Relaxed structures from a DFT study of an O vacancy near the interface of HfO2/SiO2 on Si(001)

They can include metastable forms and reference structures, such as a clean host or a free molecule. Learned potentials proposed many of the starting structures, and made any amorphous part.

A periodic cell (H4Hf33O129Si122, charge +2), relaxed in r2SCAN:
288
Lattice="10.8885 0 0 0 10.8885 0 1.0762 -0.3654 37.9438" pbc="T T T"
O 2.866 2.742 0.08
O 8.337 8.113 0.14
Si 4.047 3.862 0.28
Si 9.468 9.28 0.265
Si 1.61 1.747 0.401
Si 2.011 7.069 0.407
Si 4.111 9.395 0.409
Si 7.211 6.987 0.486
Si 7.52 1.796 0.552
Si 9.185 3.578 0.587
Si 2.834 0.06 1.6
Si 5.682 2.777 1.637
Si 0.244 8.162 1.552
Si 8.485 0.023 1.71
Si 3.041 5.465 1.719
Si 5.643 8.204 1.733
Si 0.112 2.772 1.833
Si 8.315 5.391 1.776
Si 4.276 1.382 2.968
Si 9.785 6.796 2.992
Si 1.539 9.545 2.997
Si 7.039 9.576 3.046
Si 6.936 4.105 3.142
Si 1.567 4.16 3.064
Si 4.357 6.808 3.123
Si 9.795 1.301 3.181
Si 5.632 0.03 4.379
Si 2.933 2.74 4.371
Si 8.356 2.709 4.429
Si 0.218 5.492 4.434
Si 2.92 8.193 4.379
Si 8.407 8.167 4.367
Si 5.655 5.465 4.526
Si 0.261 10.844 4.49
Si 1.612 1.375 5.788
Si 6.986 1.367 5.775
Si 4.256 4.082 5.796
Si 9.737 4.092 5.771
Si 1.573 6.848 5.776
Si 7.062 6.835 5.802
Si 4.289 9.543 5.761
Si 9.739 9.5 5.791
Si 8.364 -0.003 7.109
Si 0.216 2.728 7.13
Si 5.638 2.728 7.135
Si 2.913 5.471 7.129
Si 5.664 8.188 7.135
Si 2.953 0.016 7.159
Si 8.396 5.448 7.162
Si 0.209 8.159 7.16
Si 4.316 1.376 8.525
Si 9.718 1.358 8.475
Si 1.565 4.114 8.489
Si 6.999 4.08 8.496
Si 4.295 6.807 8.491
Si 9.748 6.806 8.537
Si 1.571 9.526 8.501
Si 7.03 9.546 8.501
Si 11.055 -0.025 9.834
Si 2.95 2.778 9.839
Si 5.695 0.019 9.871
Si 8.346 2.701 9.851
Si 5.646 5.44 9.862
Si 11.101 5.439 9.886
Si 2.95 8.175 9.859
Si 8.37 8.178 9.877
Si 1.555 1.376 11.085
Si 9.685 4.076 11.194
Si 1.585 6.815 11.224
Si 6.99 6.814 11.217
Si 4.351 9.53 11.201
Si 7.029 1.351 11.292
Si 4.314 4.096 11.274
Si 9.705 9.533 11.276
Si 2.966 0.081 12.409
Si 11.045 2.643 12.45
Si 2.957 5.499 12.61
Si 8.345 5.461 12.566
Si 5.678 8.171 12.632
Si 11.108 8.167 12.588
Si 8.329 -0.042 12.712
Si 5.674 2.718 12.66
Si 1.515 4.029 13.722
Si 1.668 9.601 13.756
Si 4.279 1.302 13.945
Si 9.731 6.803 13.942
Si 9.774 1.318 13.971
Si 7.02 4.119 14.012
Si 4.257 6.895 14.047
Si 6.992 9.475 14.16
Si 2.618 2.507 15.069
Si 10.926 5.167 15.093
Si 0.568 0.177 15.186
Si 8.708 2.98 15.213
Si 3.28 8.74 15.213
Si 5.864 5.749 15.305
Si 5.083 10.382 15.255
Si 8.228 7.838 15.453
O 1.576 1.382 15.659
O 9.837 4.074 15.743
O 7.056 6.755 15.798
H 0.829 5.794 16.179
O 3.05 3.352 16.405
O 8.074 2.259 16.552
O 11.215 10.226 16.594
H 5.353 -0.082 16.661
O 5.149 5.344 16.724
O 2.479 8.568 16.681
O 8.906 8.098 16.954
Si 1.295 9.301 17.52
Si 2.585 3.391 17.941
O 9.983 5.885 17.999
Si 7.807 2.698 18.072
O 6.448 3.568 18.148
O 1.044 3.941 18.108
Si 5.278 4.686 18.168
Si 9.772 7.488 18.176
O 11.218 8.216 18.258
O 2.725 1.901 18.555
O 9.204 3.411 18.59
Si 10.474 4.469 18.63
O 3.78 4.252 18.664
O 2.03 10.192 18.681
O 7.399 1.399 18.956
O 5.842 5.697 19.332
Si 2.054 0.738 19.416
O 11.38 1.212 19.601
O 8.984 7.714 19.63
O 6.568 9.884 20.008
O 9.087 -0.029 20.208
Si 7.487 0.346 20.155
O 10.71 4.776 20.216
Si 10.256 0.957 20.686
Si 6.336 5.238 20.8
O 2.805 0.626 20.861
O 7.72 4.452 21.021
Si 9.2 7.953 21.208
O 5.177 4.278 21.445
Hf 5.954 8.688 21.429
O 9.702 2.282 21.474
O 10.437 8.864 21.547
O 7.153 0.979 21.61
O 6.439 6.648 21.61
Hf 9.592 4.397 21.7
O 2.94 5.74 21.896
O 11.036 0.39 22.039
O 9.285 6.516 22.049
O 4.029 8.14 22.015
O 7.907 8.559 22.136
O 2.854 3.123 22.245
Si 3.822 4.411 22.244
Si 2.879 7.174 22.645
O 5.296 10.27 22.597
Hf 3.206 1.018 22.735
O 1.391 7.691 22.877
O 11.049 3.711 23.043
Hf 11.534 9.543 23.025
O 2.585 10.006 23.262
Hf 6.618 0.776 23.483
Hf 10.457 1.768 23.465
Hf 7.744 6.673 23.48
O 4.98 1.95 23.561
O 1.62 1.688 23.83
O 8.454 2.001 23.891
O 3.895 4.558 23.907
O 8.91 4.817 23.944
O 6.521 5.098 23.864
O 5.967 7.667 24.053
Hf 1.899 3.744 24.163
O 3.436 7.184 24.24
Hf 4.445 9.196 24.206
O 10.604 10.615 24.529
O 1.243 5.715 24.724
Hf 7.477 3.564 24.903
O 6.276 10.131 24.883
Hf 5.068 5.957 25.029
O 3.806 0.289 25.054
O 8.955 7.079 25.22
Hf 10.337 5.283 25.414
O 6.645 1.663 25.511
O 11.075 3.39 25.517
Hf 4.577 2.184 25.677
O 2.753 3.002 25.895
O 5.665 3.994 25.962
O 3.703 8.719 26.111
Hf 2.127 7.115 26.182
O 6.559 6.417 26.392
O 3.616 5.802 26.499
O 8.612 9.845 26.519
Hf 10.556 10.521 26.638
Hf 6.82 -0.144 26.74
O 8.24 3.976 26.66
O 1.184 9.017 26.683
O 1.49 0.75 26.759
Hf 3.054 10.448 26.892
O 9.983 1.517 27.006
O 11.189 6.11 27.027
Hf 8.177 7.767 26.989
O 4.724 0.902 27.317
Hf 1.045 2.68 27.295
O 6.479 8.921 27.585
Hf 6.563 4.926 27.826
O 9.873 7.932 28.102
O 7.273 1.235 28.151
O 10.405 3.938 28.221
O 2.376 7.179 28.242
O 8.178 6.13 28.341
Hf 8.921 2.534 28.359
O 2.293 3.849 28.375
O 4.965 3.723 28.471
Hf 3.511 5.512 28.616
O 10.667 10.365 28.747
O 5.361 6.398 28.844
O 2.711 9.867 28.838
Hf 10.094 5.875 28.879
Hf 0.857 8.562 28.926
Hf 5.612 1.928 29.222
O 0.983 1.886 29.312
O 7.389 3.568 29.329
Hf 5.721 8.392 29.42
O 5.405 10.54 29.662
O 3.748 1.569 29.873
O 11.245 6.959 30.09
O 9.33 1.912 30.199
Hf 2.382 3.013 30.269
O 7.38 8.204 30.305
O 2.961 5.117 30.439
Hf 10.925 0.487 30.527
Hf 3.588 10.427 30.523
O 9.605 4.739 30.745
O 0.921 9.404 30.823
O 4.359 8.52 30.866
O 5.879 2.578 31.204
Hf 7.97 3.307 31.385
O 1.961 0.905 31.564
O 1.072 3.726 31.69
Si 7.756 8.413 31.878
Si 10.607 4.557 32.005
O 7.083 4.967 32.036
O 3.524 3.398 32.101
O 9.229 7.851 32.072
O 9.913 0.126 32.208
Hf 11.223 7.928 32.17
O 7.522 9.966 32.23
O 2.422 7.249 32.285
O 7.841 1.724 32.527
Si 4.87 2.621 32.511
Hf 2.556 5.221 32.53
O 11.268 5.873 32.642
O 6.546 7.617 32.705
O 3.179 9.871 32.671
O 4.291 1.113 32.791
Si 8.439 0.27 32.873
O 4.744 5.995 32.937
Si 2.755 0.521 32.977
Hf 4.066 8.002 33.007
O 9.738 3.643 33.05
Si 6.399 5.973 33.078
O 5.486 3.32 33.834
O 11.17 8.788 33.919
O 1.926 0.829 34.277
O 8.27 0.1 34.483
O 2.474 5.233 34.459
O 7.204 5.861 34.476
Si 9.98 3.466 34.739
O 3.428 7.65 34.826
O 11.517 2.921 35.023
O 8.775 2.528 35.205
O 9.254 7.498 35.19
O 3.503 2.56 35.265
O 9.641 4.946 35.264
Si 1.966 1.995 35.432
Si 5.133 2.807 35.379
Si 10.738 8.185 35.366
Si 7.82 1.248 35.544
O 6.205 1.563 35.488
Si 8.488 6.093 35.473
Si 2.443 6.492 35.483
O 11.819 7.022 35.665
O 5.46 3.816 36.604
O 10.807 9.253 36.599
O 1.873 1.294 36.876
O 2.838 5.919 36.932
O 8.189 0.783 37.024
O 7.855 6.026 36.953
H 5.831 9.593 37.132
H 10.727 3.616 37.184
O 4.104 7.892 37.868

A periodic cell (H4Hf33O129Si122, charge +2), relaxed in r2SCAN:
288
Lattice="10.8885 0 0 0 10.8885 0 1.0762 -0.3654 37.9438" pbc="T T T"
O 2.856 2.72 0.101
O 8.327 8.1 0.164
Si 4.036 3.842 0.285
Si 9.461 9.263 0.274
Si 1.6 1.721 0.41
Si 2.008 7.05 0.392
Si 4.106 9.381 0.417
Si 7.204 6.969 0.496
Si 7.51 1.785 0.577
Si 9.178 3.565 0.602
Si 2.828 0.042 1.612
Si 0.242 8.142 1.55
Si 8.481 0.008 1.722
Si 5.672 2.768 1.654
Si 3.032 5.452 1.718
Si 5.634 8.188 1.742
Si 0.105 2.753 1.842
Si 8.308 5.376 1.79
Si 4.269 1.367 2.978
Si 9.782 6.782 2.997
Si 1.531 9.525 3.004
Si 1.56 4.146 3.067
Si 4.346 6.793 3.128
Si 7.032 9.561 3.052
Si 9.788 1.286 3.192
Si 6.927 4.094 3.157
Si 5.626 0.016 4.386
Si 2.926 2.727 4.376
Si 8.349 2.695 4.439
Si 0.213 5.477 4.438
Si 2.912 8.177 4.388
Si 8.402 8.153 4.37
Si 5.645 5.455 4.536
Si 0.255 10.828 4.499
Si 1.607 1.363 5.793
Si 6.979 1.352 5.783
Si 4.248 4.068 5.803
Si 9.732 4.08 5.777
Si 1.565 6.831 5.784
Si 7.057 6.824 5.808
Si 4.284 9.531 5.767
Si 9.73 9.484 5.798
Si 8.354 -0.019 7.117
Si 0.212 2.717 7.136
Si 5.633 2.716 7.141
Si 2.904 5.454 7.137
Si 5.66 8.178 7.141
Si 2.95 0.007 7.165
Si 8.391 5.437 7.166
Si 11.088 8.144 7.166
Si 9.715 1.343 8.474
Si 4.312 1.368 8.533
Si 1.557 4.1 8.504
Si 6.996 4.069 8.499
Si 4.288 6.793 8.489
Si 9.738 6.794 8.547
Si 1.565 9.514 8.499
Si 7.02 9.534 8.516
Si 11.052 -0.038 9.832
Si 8.345 2.687 9.846
Si 5.682 0.01 9.885
Si 2.949 2.767 9.853
Si 5.641 5.433 9.86
Si 11.092 5.43 9.899
Si 2.943 8.161 9.854
Si 8.362 8.165 9.891
Si 1.556 1.352 11.089
Si 9.677 4.056 11.198
Si 1.582 6.814 11.229
Si 6.972 6.803 11.227
Si 4.331 9.514 11.206
Si 7.031 1.345 11.291
Si 4.313 4.098 11.28
Si 9.709 9.524 11.28
Si 2.938 0.042 12.433
Si 11.058 2.632 12.446
Si 8.321 5.433 12.562
Si 2.962 5.513 12.618
Si 5.658 8.171 12.642
Si 11.111 8.164 12.602
Si 8.335 -0.05 12.707
Si 5.677 2.716 12.653
Si 1.531 4.024 13.712
Si 1.646 9.585 13.837
Si 4.288 1.281 13.911
Si 9.72 6.779 13.908
Si 9.786 1.308 13.959
Si 6.997 4.112 14.034
Si 4.23 6.926 14.081
Si 6.995 9.471 14.15
Si 2.65 2.493 15.032
Si 10.933 5.164 15.061
Si 0.559 0.2 15.244
Si 8.722 2.97 15.181
Si 5.832 5.763 15.312
Si 3.296 8.8 15.303
Si 5.114 10.408 15.262
Si 8.222 7.814 15.409
O 1.587 1.405 15.657
O 9.851 4.066 15.709
O 7.049 6.746 15.795
H 0.844 5.808 16.132
O 3.164 3.28 16.377
O 8.154 2.2 16.519
H 5.394 -0.024 16.657
O 5.072 5.426 16.731
O 11.245 10.344 16.733
O 2.558 8.776 16.847
O 8.942 8.075 16.887
Si 1.25 9.333 17.622
Si 2.657 3.338 17.893
O 6.563 3.686 17.939
O 10.033 5.839 17.924
Si 7.874 2.747 18.002
O 1.123 3.895 18.012
Si 5.318 4.693 18.128
Si 9.763 7.426 18.115
O 11.218 8.153 18.22
O 2.738 1.812 18.517
O 9.289 3.394 18.53
Si 10.556 4.436 18.563
O 3.864 4.135 18.654
O 7.368 1.556 18.957
O 1.757 10.133 19.056
O 5.864 5.663 19.318
Si 1.979 0.842 19.5
O 8.94 7.641 19.536
O 11.394 1.446 19.791
O 6.675 10.094 19.962
O 10.846 4.742 20.126
Si 7.5 0.595 20.219
O 9.103 0.311 20.365
Si 6.446 5.249 20.767
O 2.685 0.523 20.952
Si 10.329 1.137 20.96
O 7.9 4.598 20.956
Si 9.303 8.008 21.079
O 10.562 8.956 21.061
Hf 6.115 8.808 21.299
O 5.392 4.192 21.463
O 6.494 6.704 21.517
Hf 1.457 9.611 21.495
O 7.072 1.246 21.632
O 3.319 5.77 21.64
O 4.175 8.273 21.624
Hf 9.782 4.545 21.695
O 9.959 2.464 21.837
O 9.445 6.636 21.998
O 8.043 8.63 21.995
O 1.666 7.74 22.064
O 11.085 0.322 22.176
O 2.938 3.18 22.195
Si 3.992 4.402 22.188
Si 3.145 7.218 22.306
O 5.512 10.266 22.57
Hf 3.148 1.142 22.939
O 11.305 4.698 23.081
O 2.708 10.013 23.109
Hf 7.746 6.719 23.299
Hf 6.616 0.901 23.528
O 4.939 2.025 23.603
O 1.563 1.947 23.795
O 3.913 4.702 23.833
O 8.852 4.77 23.831
O 6.539 5.139 23.798
Hf 10.421 1.675 23.855
O 8.384 2.034 23.982
O 3.491 7.337 23.96
O 6.022 7.736 23.977
Hf 1.939 3.961 24.132
Hf 4.502 9.285 24.101
O 10.427 0.018 24.757
O 8.984 7.272 24.846
Hf 5.156 6.04 24.949
O 6.204 10.236 24.928
O 3.656 0.436 24.984
Hf 7.447 3.62 24.985
Hf 10.326 5.558 24.959
O 1.413 5.928 25.119
O 10.979 3.454 25.342
O 6.572 1.735 25.564
Hf 4.559 2.283 25.777
O 2.719 3.145 25.88
O 5.588 4.091 25.876
O 3.815 8.861 26.022
Hf 2.356 7.373 26.121
O 6.755 6.324 26.31
O 3.824 6.054 26.49
O 8.649 9.739 26.521
O 1.234 9.092 26.68
Hf 10.547 10.53 26.7
Hf 6.875 -0.259 26.781
O 1.48 0.84 26.794
O 8.025 3.809 26.848
O 9.888 5.92 26.8
Hf 8.375 7.583 26.845
Hf 3.027 10.54 26.89
O 9.966 1.553 27.059
Hf 0.933 2.762 27.229
O 4.655 0.913 27.324
O 6.546 8.815 27.561
Hf 6.537 4.943 27.884
O 2.069 6.973 28.089
O 9.957 7.916 28.116
O 7.261 1.151 28.186
O 2.244 3.823 28.341
O 10.39 3.924 28.31
Hf 8.863 2.531 28.396
O 4.921 3.66 28.369
Hf 3.438 5.461 28.547
O 8.005 6.21 28.568
O 5.262 6.389 28.836
O 2.719 9.774 28.796
O 10.64 10.356 28.81
Hf 9.929 5.845 28.925
Hf 11.704 8.533 28.971
Hf 5.597 1.889 29.223
O 0.944 1.876 29.321
O 7.3 3.522 29.392
Hf 5.78 8.349 29.398
O 5.388 10.499 29.613
O 3.726 1.526 29.873
O 11.164 6.93 30.126
Hf 2.348 2.974 30.243
O 9.282 1.908 30.261
O 2.972 5.102 30.394
O 7.388 8.236 30.372
Hf 3.574 10.367 30.492
Hf 10.892 0.495 30.56
O 9.528 4.718 30.794
O 4.373 8.487 30.838
O 0.916 9.382 30.854
O 5.843 2.523 31.222
Hf 7.926 3.262 31.428
O 1.936 0.887 31.57
O 1.047 3.732 31.652
Si 7.725 8.406 31.949
Si 10.575 4.535 32.016
O 3.491 3.373 32.086
O 7.049 4.934 32.068
O 9.877 0.098 32.238
O 9.193 7.835 32.158
Hf 11.189 7.896 32.18
O 2.406 7.222 32.256
O 7.473 9.949 32.324
Si 4.83 2.595 32.52
Hf 2.535 5.201 32.505
O 7.802 1.701 32.602
O 3.174 9.844 32.643
O 11.241 5.845 32.663
O 6.5 7.592 32.74
O 4.262 1.096 32.828
Si 8.417 0.249 32.927
O 4.715 5.959 32.941
Si 2.735 0.487 32.971
Hf 4.056 7.973 32.978
O 9.743 3.599 33.075
Si 6.368 5.943 33.103
O 5.448 3.303 33.842
O 11.176 8.758 33.937
O 1.913 0.787 34.284
O 2.451 5.214 34.438
O 8.287 0.08 34.542
O 7.187 5.841 34.498
Si 9.976 3.441 34.758
O 3.411 7.632 34.803
O 11.507 2.884 35.049
O 9.248 7.476 35.215
O 3.486 2.527 35.288
O 8.768 2.518 35.251
O 9.636 4.927 35.275
Si 1.954 1.95 35.44
Si 5.114 2.783 35.385
Si 10.735 8.16 35.378
O 6.195 1.55 35.499
Si 8.48 6.07 35.484
Si 2.436 6.472 35.466
Si 7.81 1.237 35.575
O 11.814 6.997 35.692
O 5.441 3.794 36.612
O 10.8 9.232 36.611
O 1.866 1.252 36.889
O 2.854 5.902 36.915
O 7.852 6.001 36.969
O 8.157 0.773 37.062
H 5.829 9.586 37.146
H 10.721 3.608 37.202
O 4.1 7.881 37.871

A periodic cell (H4Hf33O129Si122, charge +2), relaxed in r2SCAN:
288
Lattice="10.8885 0 0 0 10.8885 0 1.0762 -0.3654 37.9438" pbc="T T T"
O 2.871 2.738 0.074
O 8.34 8.11 0.147
Si 4.048 3.861 0.281
Si 9.47 9.277 0.277
Si 1.613 1.742 0.395
Si 2.014 7.064 0.406
Si 4.115 9.39 0.407
Si 7.218 6.979 0.489
Si 7.524 1.8 0.564
Si 9.19 3.578 0.589
Si 2.838 0.056 1.596
Si 5.682 2.778 1.641
Si 0.248 8.157 1.554
Si 8.486 0.021 1.716
Si 3.042 5.462 1.721
Si 5.645 8.198 1.73
Si 0.117 2.766 1.829
Si 8.321 5.387 1.782
Si 4.278 1.379 2.967
Si 9.791 6.793 2.996
Si 1.544 9.541 2.995
Si 7.04 9.57 3.045
Si 6.939 4.103 3.145
Si 1.569 4.154 3.063
Si 4.36 6.804 3.122
Si 9.799 1.298 3.181
Si 5.633 0.025 4.378
Si 2.935 2.735 4.37
Si 8.359 2.705 4.428
Si 0.222 5.486 4.435
Si 2.924 8.189 4.377
Si 8.409 8.163 4.366
Si 5.657 5.462 4.526
Si 0.265 10.839 4.488
Si 1.614 1.37 5.786
Si 6.989 1.361 5.772
Si 4.259 4.078 5.793
Si 9.739 4.087 5.77
Si 1.577 6.843 5.773
Si 7.065 6.831 5.801
Si 4.291 9.539 5.759
Si 9.742 9.496 5.788
Si 8.366 -0.008 7.105
Si 0.218 2.722 7.128
Si 5.64 2.723 7.131
Si 2.916 5.467 7.126
Si 5.666 8.184 7.133
Si 2.955 0.011 7.157
Si 8.398 5.443 7.16
Si 0.211 8.154 7.155
Si 4.318 1.371 8.52
Si 9.72 1.352 8.472
Si 1.568 4.109 8.485
Si 7 4.074 8.492
Si 4.297 6.802 8.489
Si 9.75 6.801 8.532
Si 1.572 9.521 8.496
Si 7.032 9.54 8.497
Si 11.057 -0.032 9.829
Si 8.346 2.695 9.845
Si 2.953 2.772 9.833
Si 5.697 0.013 9.865
Si 5.647 5.434 9.858
Si 11.103 5.432 9.879
Si 2.95 8.17 9.855
Si 8.372 8.171 9.871
Si 1.558 1.371 11.077
Si 9.686 4.07 11.186
Si 1.585 6.808 11.218
Si 6.992 6.807 11.212
Si 4.353 9.526 11.195
Si 7.029 1.345 11.286
Si 4.315 4.09 11.27
Si 9.706 9.526 11.27
Si 2.968 0.077 12.403
Si 11.046 2.638 12.439
Si 2.958 5.493 12.604
Si 8.347 5.452 12.559
Si 5.68 8.164 12.624
Si 11.108 8.158 12.582
Si 8.329 -0.05 12.703
Si 5.675 2.711 12.655
Si 1.512 4.024 13.714
Si 1.672 9.591 13.744
Si 4.279 1.3 13.942
Si 9.729 6.795 13.938
Si 9.777 1.31 13.955
Si 7.025 4.109 14.006
Si 4.26 6.887 14.038
Si 6.992 9.468 14.151
Si 2.61 2.501 15.061
Si 10.923 5.158 15.089
Si 0.566 0.165 15.169
Si 8.712 2.966 15.205
Si 3.287 8.736 15.2
Si 5.086 10.378 15.246
Si 5.864 5.736 15.294
Si 8.222 7.83 15.445
O 1.571 1.37 15.645
O 9.837 4.062 15.74
O 7.05 6.747 15.796
H 0.823 5.784 16.178
O 3.021 3.349 16.401
O 8.089 2.228 16.54
O 11.21 10.212 16.574
H 5.356 -0.091 16.654
O 5.141 5.311 16.702
O 2.488 8.569 16.669
O 8.903 8.1 16.941
Si 1.295 9.294 17.5
Si 2.555 3.389 17.936
O 9.959 5.885 17.999
Si 7.795 2.668 18.054
O 6.408 3.496 18.104
O 1.018 3.946 18.111
Si 5.268 4.643 18.142
Si 9.771 7.492 18.163
O 11.229 8.196 18.229
O 2.67 1.898 18.548
O 9.169 3.416 18.582
Si 10.441 4.466 18.623
O 3.764 4.237 18.652
O 2.011 10.189 18.667
O 7.417 1.373 18.952
O 5.871 5.644 19.286
Si 2.018 0.727 19.413
O 9.006 7.754 19.616
O 11.35 1.18 19.652
O 6.519 9.907 20.024
Si 7.464 0.351 20.18
O 10.671 4.764 20.216
O 9.061 -0.026 20.292
O 2.798 0.618 20.841
Si 10.24 0.958 20.762
Si 6.309 5.261 20.791
O 7.683 4.471 21.081
Si 9.193 7.979 21.198
O 5.106 4.351 21.43
Hf 5.889 8.707 21.431
O 9.738 2.319 21.526
O 6.369 6.71 21.523
O 7.11 1.007 21.619
O 10.466 8.829 21.593
Hf 9.579 4.433 21.716
O 2.823 5.77 21.925
O 9.246 6.53 22.026
O 3.914 8.18 22.006
O 10.984 0.377 22.12
O 7.876 8.6 22.071
O 2.826 3.144 22.231
Si 3.756 4.456 22.238
O 5.207 10.329 22.605
Hf 3.208 1.01 22.699
Si 2.803 7.203 22.68
O 1.325 7.659 23.137
Hf 11.458 9.544 23.132
O 10.987 3.828 23.152
O 2.512 10.023 23.284
Hf 6.595 0.795 23.497
Hf 7.726 6.796 23.468
Hf 10.444 1.797 23.559
O 4.963 1.979 23.579
O 1.64 1.7 23.774
O 6.486 5.131 23.79
O 8.407 2.093 23.876
O 3.84 4.596 23.905
O 5.866 7.706 23.956
Hf 1.883 3.72 24.184
O 8.869 4.96 24.161
O 3.427 7.167 24.242
Hf 4.418 9.224 24.2
O 10.57 -0.175 24.601
Hf 7.367 3.613 24.865
O 8.641 7.718 24.921
O 6.279 10.139 24.88
Hf 5.081 5.977 24.991
O 3.805 0.276 25.078
O 1.177 5.508 25.245
O 6.627 1.669 25.517
O 11.074 2.993 25.451
Hf 4.572 2.174 25.684
Hf 10.162 4.822 25.68
O 2.748 2.978 25.912
O 5.611 4.011 25.939
Hf 2.152 7.167 26.063
O 3.7 8.716 26.112
O 6.668 6.374 26.326
O 3.699 5.92 26.51
O 8.229 3.919 26.634
O 8.643 9.882 26.615
Hf 6.84 -0.166 26.75
O 1.131 8.956 26.657
Hf 10.572 10.501 26.695
O 1.542 0.685 26.817
O 9.922 6.347 26.815
Hf 8.29 7.74 26.877
Hf 3.124 10.437 26.939
O 10.019 1.485 27.146
O 4.739 0.895 27.336
Hf 1.081 2.588 27.315
O 6.495 8.899 27.561
O 10.447 4.08 27.934
Hf 6.52 5 27.874
O 7.296 1.268 28.14
O 1.962 6.897 28.081
Hf 8.911 2.572 28.362
O 2.316 3.789 28.365
O 9.821 8.055 28.365
O 4.942 3.729 28.468
Hf 3.422 5.479 28.562
O 7.992 6.199 28.56
O 5.254 6.42 28.81
O 2.758 9.722 28.843
O 10.757 10.4 28.79
Hf 9.932 5.981 28.92
Hf 11.701 8.543 28.988
Hf 5.618 1.946 29.209
O 0.952 1.933 29.344
O 7.362 3.581 29.329
Hf 5.78 8.377 29.402
O 5.429 10.519 29.647
O 3.75 1.538 29.854
O 9.326 1.952 30.202
O 11.198 6.94 30.164
Hf 2.405 3.004 30.281
O 2.944 5.117 30.421
O 7.388 8.215 30.366
Hf 3.624 10.382 30.515
Hf 10.936 0.496 30.568
O 9.612 4.701 30.707
O 4.401 8.495 30.861
O 0.904 9.401 30.876
O 5.874 2.581 31.199
Hf 7.959 3.301 31.393
O 1.976 0.898 31.561
O 1.079 3.709 31.691
Si 7.74 8.417 31.937
Si 10.61 4.539 31.983
O 7.095 4.977 32.039
O 3.533 3.399 32.098
O 9.886 0.14 32.217
O 9.207 7.845 32.151
Hf 11.205 7.908 32.197
O 2.424 7.243 32.288
O 7.494 9.969 32.282
O 7.814 1.725 32.542
Si 4.878 2.622 32.516
Hf 2.553 5.22 32.529
O 11.26 5.847 32.649
O 3.213 9.865 32.655
O 4.305 1.116 32.797
O 6.522 7.617 32.752
Si 8.418 0.277 32.896
O 4.743 5.973 32.938
Si 2.777 0.51 32.97
O 9.731 3.631 33.03
Hf 4.083 7.986 33.003
Si 6.398 5.962 33.094
O 5.493 3.325 33.837
O 11.178 8.794 33.94
O 1.943 0.816 34.269
O 8.277 0.109 34.506
O 2.47 5.232 34.456
O 7.212 5.846 34.487
Si 9.983 3.462 34.724
O 3.441 7.642 34.823
O 11.517 2.905 35.004
O 8.772 2.54 35.206
O 9.659 4.947 35.245
O 9.262 7.495 35.207
O 3.504 2.562 35.258
Si 1.97 1.986 35.422
Si 5.132 2.812 35.382
Si 10.745 8.187 35.382
O 6.204 1.57 35.495
Si 8.502 6.085 35.476
Si 2.451 6.491 35.484
Si 7.82 1.261 35.558
O 11.829 7.025 35.678
O 5.457 3.823 36.605
O 10.811 9.255 36.613
O 1.877 1.291 36.868
O 2.848 5.912 36.93
O 8.189 0.795 37.036
O 7.875 6.005 36.958
H 5.834 9.587 37.129
H 10.724 3.612 37.181
O 4.106 7.888 37.867
